Relaxed structures: P63/mmc Mg(0001) on F-43m InP(111)B

7 cells of Mg(0001) on 4 of InP(111)B, with [41-50] along [10-1]; the film is strained by +0.1% and +0.1% in the plane and +0.1% along its normal. The learned potential PET-MAD placed the film on the substrate, for up to three pairs of terminations. DFT then relaxed up to 6 Å on each side of the interface, with the rest of the substrate held and the rest of the film rigid, and the same atoms of each slab alone.

The interface (In28Mg35P28), relaxed in r2SCAN+rVV10:
91
Lattice="8.3241 0 0 -4.162 7.2089 0 0 0 50.4" pbc="T T F"
P -2.079 6.01 7.573
In -2.077 3.839 9.141
In -3.952 7.098 9.147
In -0.203 7.091 9.148
P 6.247 1.202 9.73
In 2.088 3.614 10.032
P 2.087 1.191 10.322
P -0.014 4.817 10.321
P 4.189 4.822 10.322
In 6.242 1.203 12.51
In 2.081 1.203 12.847
In 0.002 4.806 12.847
In 4.161 4.806 12.848
P 0 2.403 13.607
P 4.162 2.403 13.607
P -2.081 6.007 13.607
P 2.081 6.007 13.607
In 0 2.403 16.156
In 4.162 2.403 16.156
In -2.081 6.007 16.156
In 2.081 6.007 16.156
P 0 0 17.005
P 4.162 0 17.005
P -2.081 3.604 17.005
P 2.081 3.604 17.005
In 0 0 19.554
In 4.162 0 19.554
In -2.081 3.604 19.554
In 2.081 3.604 19.554
P 2.081 1.202 20.404
P 6.243 1.202 20.404
P 0 4.806 20.404
P 4.162 4.806 20.404
In 2.081 1.202 22.952
In 6.243 1.202 22.952
In 0 4.806 22.952
In 4.162 4.806 22.952
P 0 2.403 23.802
P 4.162 2.403 23.802
P -2.081 6.007 23.802
P 2.081 6.007 23.802
In -0.012 2.418 26.339
In -2.044 5.995 26.33
In 2.029 5.983 26.339
In 4.148 2.398 26.405
P 4.154 7.181 27.094
P -2.073 3.616 27.211
P 2.049 3.601 27.239
P -0.009 7.196 27.278
In 4.074 7.108 29.601
In -1.662 3.943 29.731
In 1.655 3.83 29.784
In -0.119 6.855 29.86
P 6.219 1.318 30.455
P 1.936 1.216 30.61
P 4.144 4.677 30.602
Mg 0.254 4.827 32.201
Mg -0.238 1.756 32.301
Mg 2.713 2.814 32.494
Mg 5.645 3.742 32.542
Mg 5.077 0.653 32.646
Mg -2.024 6.784 32.555
Mg 3.233 5.831 32.673
Mg -0.841 3.413 34.974
Mg 6.904 0.36 35.104
Mg 1.518 1.345 35.092
Mg 4.462 2.399 35.062
Mg 2.072 4.431 35.065
Mg 5.092 5.484 35.128
Mg -0.269 6.482 35.076
Mg 5.112 0.691 37.625
Mg -0.239 1.72 37.625
Mg 2.734 2.75 37.625
Mg 5.707 3.78 37.625
Mg 0.356 4.81 37.625
Mg 3.329 5.84 37.625
Mg -2.023 6.87 37.625
Mg 6.898 0.346 40.221
Mg 1.547 1.376 40.221
Mg 4.52 2.406 40.221
Mg -0.831 3.436 40.221
Mg 2.142 4.465 40.221
Mg 5.114 5.495 40.221
Mg -0.237 6.525 40.221
Mg 5.113 0.69 42.836
Mg -0.238 1.72 42.836
Mg 2.735 2.75 42.836
Mg 5.707 3.78 42.836
Mg 0.356 4.81 42.836
Mg 3.329 5.84 42.836
Mg -2.022 6.869 42.836

The strained slab of P63/mmc Mg(0001) alone (Mg35), relaxed in r2SCAN+rVV10:
35
Lattice="8.3241 0 0 -4.162 7.2089 0 0 0 24" pbc="T T F"
Mg 5.062 0.662 6.758
Mg -0.289 1.692 6.757
Mg 2.684 2.722 6.757
Mg 5.656 3.752 6.757
Mg 0.305 4.781 6.757
Mg 3.278 5.811 6.758
Mg -2.073 6.841 6.757
Mg 6.823 0.328 9.417
Mg 1.472 1.358 9.417
Mg 4.445 2.388 9.417
Mg -0.906 3.417 9.417
Mg 2.066 4.447 9.417
Mg 5.039 5.477 9.418
Mg -0.312 6.507 9.417
Mg 5.053 0.672 11.998
Mg -0.299 1.702 11.998
Mg 2.674 2.732 11.998
Mg 5.647 3.761 11.998
Mg 0.296 4.791 11.998
Mg 3.269 5.821 11.998
Mg -2.082 6.851 11.998
Mg 6.838 0.327 14.594
Mg 1.487 1.357 14.594
Mg 4.46 2.387 14.594
Mg -0.891 3.417 14.594
Mg 2.082 4.447 14.594
Mg 5.055 5.477 14.594
Mg -0.296 6.506 14.594
Mg 5.053 0.672 17.209
Mg -0.298 1.702 17.209
Mg 2.675 2.731 17.209
Mg 5.648 3.761 17.209
Mg 0.297 4.791 17.209
Mg 3.269 5.821 17.209
Mg -2.082 6.851 17.209

The interface (In28Mg35P28), relaxed in r2SCAN+rVV10:
91
Lattice="8.3241 0 0 -4.162 7.2089 0 0 0 48" pbc="T T F"
In 4.173 2.575 6.655
In -2.222 5.916 6.654
In 2.248 5.921 6.653
P 0.015 0.289 6.771
P -1.818 3.456 6.77
P 1.844 3.461 6.767
P 0.013 7.205 6.839
In 0.009 0.018 9.358
In -2.058 3.595 9.358
In 2.071 3.595 9.356
In 0.01 7.208 9.449
P 2.083 1.206 10.246
P 6.259 1.204 10.247
P 0.007 4.796 10.247
P 4.169 4.805 10.228
In 2.081 1.202 12.787
In 6.243 1.202 12.787
In 0 4.806 12.787
In 4.162 4.806 12.787
P 0 2.403 13.636
P 4.162 2.403 13.636
P -2.081 6.007 13.636
P 2.081 6.007 13.636
In 0 2.403 16.185
In 4.162 2.403 16.185
In -2.081 6.007 16.185
In 2.081 6.007 16.185
P 0 0 17.035
P 4.162 0 17.035
P -2.081 3.604 17.035
P 2.081 3.604 17.035
In 0 0 19.584
In 4.162 0 19.584
In -2.081 3.604 19.584
In 2.081 3.604 19.584
P 2.081 1.202 20.433
P 6.243 1.202 20.433
P 0 4.806 20.433
P 4.162 4.806 20.433
In 2.081 1.202 22.982
In 6.243 1.202 22.982
In 0 4.806 22.982
In 4.162 4.806 22.982
P -0.014 2.401 23.804
P 4.173 2.39 23.798
P 2.088 6.023 23.8
P -2.081 6.007 23.899
In 4.245 2.347 26.334
In -0.106 2.374 26.342
In 2.087 6.13 26.336
In -2.096 6.017 26.491
P 2.079 3.619 26.846
P -0.014 0.046 27.383
P 6.211 3.594 27.378
P 0.019 7.206 27.368
In 2.101 3.621 29.292
Mg -0.013 0.868 29.793
Mg 5.415 3.219 29.768
Mg 0.721 6.753 29.769
Mg -0.019 3.789 31.14
Mg 2.923 1.708 31.155
Mg 3.251 5.341 31.17
Mg -2.121 6.016 31.151
Mg 6.235 1.221 32.413
Mg 0.86 2.179 33.646
Mg 3.324 0.141 33.68
Mg 3.859 3.256 33.658
Mg -1.566 4.204 33.675
Mg 1.438 5.309 33.681
Mg 4.404 6.402 33.702
Mg -0.356 0.819 36.238
Mg 2.617 1.848 36.238
Mg 5.59 2.878 36.238
Mg 0.239 3.908 36.238
Mg 3.212 4.938 36.238
Mg -2.139 5.968 36.238
Mg 0.833 6.998 36.238
Mg 3.212 0.13 38.834
Mg 6.185 1.159 38.834
Mg 0.833 2.189 38.834
Mg 3.806 3.219 38.834
Mg -1.545 4.249 38.834
Mg 1.428 5.279 38.834
Mg 4.401 6.309 38.834
Mg -0.356 0.818 41.45
Mg 2.617 1.848 41.45
Mg 5.59 2.878 41.45
Mg 0.239 3.907 41.45
Mg 3.212 4.937 41.45
Mg -2.139 5.967 41.45
Mg 0.834 6.997 41.45
